Relaxed surfaces of Cu4SbP10 (R3m)

Miller indices refer to the conventional cell with roughly a = 7.3 Å, c = 17.9 Å. A slab's termination, or an adsorbate's site, needn't be the most stable one. Unless it was free, the lattice is the bulk crystal's, which may come from another functional.

A (10-11) slab (8 Cu, 20 P and 2 Sb atoms), relaxed in r2SCAN with the first 15 atoms held:
30
Lattice="7.2359 0 0 -3.5772 6.2898 0 0 0 23.9522" pbc="T T F"
P 1.808 1.115 10.091
P 5.4 1.068 10.075
P 3.584 4.167 10.091
Sb -0.89 4.727 10.488
P 3.628 2.098 10.821
Cu -0.043 2.128 10.877
Cu 1.788 5.275 10.877
P 0.033 2.131 13.107
Cu 3.649 2.086 13.076
P -1.769 5.238 13.146
P 1.823 5.208 13.107
Cu 7.193 0.025 13.842
P -1.751 3.154 13.833
P 1.819 3.151 13.83
P 0.051 6.252 13.833
P 3.612 0.022 7.142
P 5.426 3.139 7.142
P 1.795 3.165 7.202
Cu -3.572 6.287 7.59
P 1.886 1.102 7.895
P 5.354 1.094 7.885
P 3.633 4.106 7.895
Cu -0.032 4.228 7.993
Cu 1.321 0.831 16.014
P 1.797 3.164 16.04
P -1.803 3.287 16.021
Cu 3.589 4.731 16.014
P -0.09 6.232 16.021
Sb 5.967 0.738 16.725
P 0.035 4.189 16.856

A (10-11) slab (8 Cu, 20 P and 2 Sb atoms), relaxed in r2SCAN with the first 19 atoms held:
30
Lattice="7.2359 0 0 -3.5772 6.2898 0 0 0 23.9522" pbc="T T F"
P 3.612 0.022 5.892
P 5.426 3.139 5.892
P 1.795 3.165 5.952
Cu -3.572 6.287 6.34
P 1.886 1.102 6.645
P 5.354 1.094 6.635
P 3.633 4.106 6.645
Cu -0.032 4.228 6.743
P 1.808 1.115 8.841
P 5.4 1.068 8.825
P 3.584 4.167 8.841
Sb -0.89 4.727 9.238
Cu -0.043 2.128 9.627
P 3.628 2.098 9.571
Cu 1.788 5.275 9.627
Cu 3.649 2.086 11.826
P 0.033 2.131 11.857
P -1.769 5.238 11.896
P 1.823 5.208 11.857
P -1.744 3.149 12.563
P 1.81 3.156 12.602
P 0.059 6.249 12.563
Cu 7.172 0.037 12.862
Cu 1.423 0.857 14.81
P 1.801 3.162 14.81
P -1.773 3.259 14.757
Cu 3.618 4.629 14.81
P -0.051 6.22 14.757
Sb 6.042 0.694 15.373
P 0.037 4.187 15.613

A (10-11) slab with H added as an adsorbate (8 Cu, 1 H, 20 P and 2 Sb atoms), relaxed in r2SCAN with the first 18 atoms held:
31
Lattice="7.2359 0 0 -3.5772 6.2898 0 0 0 23.9522" pbc="T T F"
P 0.035 4.189 5.846
Sb 5.967 0.738 5.977
Cu 1.321 0.831 6.688
P 1.797 3.164 6.663
P -1.803 3.287 6.681
Cu 3.589 4.731 6.688
P -0.09 6.232 6.681
Cu 7.193 0.025 8.86
P -1.751 3.154 8.869
P 1.819 3.151 8.872
P 0.051 6.252 8.869
P 0.033 2.131 9.595
Cu 3.649 2.086 9.627
P -1.769 5.238 9.556
P 1.823 5.208 9.595
Cu -0.043 2.128 11.826
Cu 1.788 5.275 11.826
P 3.628 2.098 11.881
Sb -0.951 4.762 12.201
P 1.809 1.116 12.602
P 3.583 4.166 12.602
P 5.392 1.073 12.667
P 1.879 1.038 14.805
P 3.685 4.144 14.805
Cu -0.15 4.297 14.81
P 5.316 1.117 14.862
Cu 7.199 0.021 15.139
P 1.743 3.195 15.254
P 3.595 0.068 15.681
P 5.377 3.131 15.681
H 1.929 3.087 16.656

A (10-11) slab with H added as an adsorbate (8 Cu, 1 H, 20 P and 2 Sb atoms), relaxed in r2SCAN with the first 19 atoms held:
31
Lattice="7.2359 0 0 -3.5772 6.2898 0 0 0 23.9522" pbc="T T F"
P 3.612 0.022 5.892
P 5.426 3.139 5.892
P 1.795 3.165 5.952
Cu -3.572 6.287 6.34
P 1.886 1.102 6.645
P 5.354 1.094 6.635
P 3.633 4.106 6.645
Cu -0.032 4.228 6.743
P 1.808 1.115 8.841
P 5.4 1.068 8.825
P 3.584 4.167 8.841
Sb -0.89 4.727 9.238
Cu -0.043 2.128 9.627
P 3.628 2.098 9.571
Cu 1.788 5.275 9.627
Cu 3.649 2.086 11.826
P 0.033 2.131 11.857
P -1.769 5.238 11.896
P 1.823 5.208 11.857
P -1.743 3.15 12.583
P 1.81 3.156 12.587
P 0.058 6.248 12.583
Cu 7.168 0.04 12.805
P 1.824 3.148 14.791
P -1.731 3.181 14.791
P 0.038 6.222 14.791
Cu 1.529 0.86 14.927
Cu 3.667 4.536 14.927
H -2.35 5.576 15.085
Sb 6.106 0.657 15.291
P 0.063 4.172 15.639

A (10-11) slab with CO added as an adsorbate (1 C, 8 Cu, 1 O, 20 P and 2 Sb atoms), relaxed in r2SCAN with the first 18 atoms held:
32
Lattice="7.2359 0 0 -3.5772 6.2898 0 0 0 23.9522" pbc="T T F"
P 0.035 4.189 5.846
Sb 5.967 0.738 5.977
Cu 1.321 0.831 6.688
P 1.797 3.164 6.663
P -1.803 3.287 6.681
Cu 3.589 4.731 6.688
P -0.09 6.232 6.681
Cu 7.193 0.025 8.86
P -1.751 3.154 8.869
P 1.819 3.151 8.872
P 0.051 6.252 8.869
P 0.033 2.131 9.595
Cu 3.649 2.086 9.627
P -1.769 5.238 9.556
P 1.823 5.208 9.595
Cu -0.043 2.128 11.826
Cu 1.788 5.275 11.826
P 3.628 2.098 11.881
Sb -1.073 4.833 12.275
P 1.794 1.134 12.648
P 5.394 1.071 12.644
P 3.56 4.169 12.648
Cu -0.076 4.252 14.723
P 1.836 1.108 14.839
P 5.355 1.093 14.826
P 3.603 4.144 14.839
P 1.758 3.186 15.511
P 3.591 0.046 15.579
Cu 7.212 0.013 15.577
P 5.394 3.145 15.58
C 3.643 6.287 17.43
O 3.641 6.277 18.562

A (10-11) slab with CO added as an adsorbate (1 C, 8 Cu, 1 O, 20 P and 2 Sb atoms), relaxed in r2SCAN with the first 19 atoms held:
32
Lattice="7.2359 0 0 -3.5772 6.2898 0 0 0 23.9522" pbc="T T F"
P 3.612 0.022 5.892
P 5.426 3.139 5.892
P 1.795 3.165 5.952
Cu -3.572 6.287 6.34
P 1.886 1.102 6.645
P 5.354 1.094 6.635
P 3.633 4.106 6.645
Cu -0.032 4.228 6.743
P 1.808 1.115 8.841
P 5.4 1.068 8.825
P 3.584 4.167 8.841
Sb -0.89 4.727 9.238
Cu -0.043 2.128 9.627
P 3.628 2.098 9.571
Cu 1.788 5.275 9.627
Cu 3.649 2.086 11.826
P 0.033 2.131 11.857
P -1.769 5.238 11.896
P 1.823 5.208 11.857
P 0.057 6.253 12.547
P -1.736 3.155 12.566
P 1.811 3.151 12.599
Cu 7.175 0.047 12.835
P 0.059 6.255 14.742
P 1.862 3.238 14.803
P -1.721 3.274 14.756
Cu 3.669 4.617 14.758
Sb 6.087 0.67 15.275
Cu 1.963 1.16 15.628
P 0.088 4.224 15.615
C 1.53 0.711 17.355
O 1.34 0.451 18.443

A (10-11) slab (8 Cu, 20 P and 2 Sb atoms), relaxed in r2SCAN with the first 18 atoms held:
30
Lattice="7.2359 0 0 -3.5772 6.2898 0 0 0 23.9522" pbc="T T F"
P 0.035 4.189 5.846
Sb 5.967 0.738 5.977
Cu 1.321 0.831 6.688
P 1.797 3.164 6.663
P -1.803 3.287 6.681
Cu 3.589 4.731 6.688
P -0.09 6.232 6.681
Cu 7.193 0.025 8.86
P -1.751 3.154 8.869
P 1.819 3.151 8.872
P 0.051 6.252 8.869
P 0.033 2.131 9.595
Cu 3.649 2.086 9.627
P -1.769 5.238 9.556
P 1.823 5.208 9.595
Cu -0.043 2.128 11.826
Cu 1.788 5.275 11.826
P 3.628 2.098 11.881
Sb -1.068 4.83 12.287
P 1.799 1.137 12.653
P 5.389 1.075 12.651
P 3.56 4.164 12.653
Cu -0.077 4.253 14.734
P 5.327 1.11 14.843
P 3.601 4.115 14.85
P 1.86 1.125 14.85
Cu 7.215 0.011 15.136
P 1.755 3.188 15.534
P 3.589 0.042 15.6
P 5.396 3.148 15.601

A (10-11) slab (8 Cu, 20 P and 2 Sb atoms), relaxed in HSE06+D4 with the first 18 atoms held:
30
Lattice="7.2359 0 0 -3.5772 6.2898 0 0 0 23.9522" pbc="T T F"
P 0.035 4.189 5.846
Sb 5.967 0.738 5.977
Cu 1.321 0.831 6.688
P 1.797 3.164 6.663
P -1.803 3.287 6.681
Cu 3.589 4.731 6.688
P -0.09 6.232 6.681
Cu 7.193 0.025 8.86
P -1.751 3.154 8.869
P 1.819 3.151 8.872
P 0.051 6.252 8.869
P 0.033 2.131 9.595
Cu 3.649 2.086 9.627
P -1.769 5.238 9.556
P 1.823 5.208 9.595
Cu -0.043 2.128 11.826
Cu 1.788 5.275 11.826
P 3.628 2.098 11.881
Sb -1.147 4.876 12.222
P 1.809 1.137 12.627
P 5.375 1.082 12.626
P 3.565 4.156 12.627
Cu -0.04 4.232 14.577
P 1.896 1.107 14.796
P 5.332 1.107 14.788
P 3.634 4.095 14.796
Cu 7.233 0.002 15.101
P 1.786 3.17 15.428
P 3.614 0.017 15.511
P 5.431 3.14 15.511

A (10-11) slab with H added as an adsorbate (8 Cu, 1 H, 20 P and 2 Sb atoms), relaxed in HSE06+D4 with the first 18 atoms held:
31
Lattice="7.2359 0 0 -3.5772 6.2898 0 0 0 23.9522" pbc="T T F"
P 0.035 4.189 5.846
Sb 5.967 0.738 5.977
Cu 1.321 0.831 6.688
P 1.797 3.164 6.663
P -1.803 3.287 6.681
Cu 3.589 4.731 6.688
P -0.09 6.232 6.681
Cu 7.193 0.025 8.86
P -1.751 3.154 8.869
P 1.819 3.151 8.872
P 0.051 6.252 8.869
P 0.033 2.131 9.595
Cu 3.649 2.086 9.627
P -1.769 5.238 9.556
P 1.823 5.208 9.595
Cu -0.043 2.128 11.826
Cu 1.788 5.275 11.826
P 3.628 2.098 11.881
Sb -1.14 4.872 12.164
P 1.827 1.114 12.566
P 5.377 1.082 12.635
P 3.593 4.151 12.566
Cu -0.087 4.26 14.64
P 1.925 1.006 14.746
P 3.736 4.119 14.746
P 5.332 1.108 14.792
Cu 7.223 0.007 15.092
P 1.812 3.155 15.144
P 3.639 0.031 15.589
P 5.431 3.112 15.589
H 1.957 3.071 16.549

A (10-11) slab with CO added as an adsorbate (1 C, 8 Cu, 1 O, 20 P and 2 Sb atoms), relaxed in HSE06+D4 with the first 18 atoms held:
32
Lattice="7.2359 0 0 -3.5772 6.2898 0 0 0 23.9522" pbc="T T F"
P 0.035 4.189 5.846
Sb 5.967 0.738 5.977
Cu 1.321 0.831 6.688
P 1.797 3.164 6.663
P -1.803 3.287 6.681
Cu 3.589 4.731 6.688
P -0.09 6.232 6.681
Cu 7.193 0.025 8.86
P -1.751 3.154 8.869
P 1.819 3.151 8.872
P 0.051 6.252 8.869
P 0.033 2.131 9.595
Cu 3.649 2.086 9.627
P -1.769 5.238 9.556
P 1.823 5.208 9.595
Cu -0.043 2.128 11.826
Cu 1.788 5.275 11.826
P 3.628 2.098 11.881
Sb -1.156 4.881 12.213
P 1.803 1.138 12.624
P 5.381 1.079 12.618
P 3.56 4.159 12.626
Cu -0.039 4.229 14.578
P 1.872 1.091 14.79
P 5.359 1.09 14.773
P 3.635 4.122 14.791
P 1.792 3.166 15.416
P 3.616 0.022 15.495
Cu 7.23 0.003 15.495
P 5.425 3.133 15.497
C -3.576 6.286 17.382
O 3.658 6.284 18.506
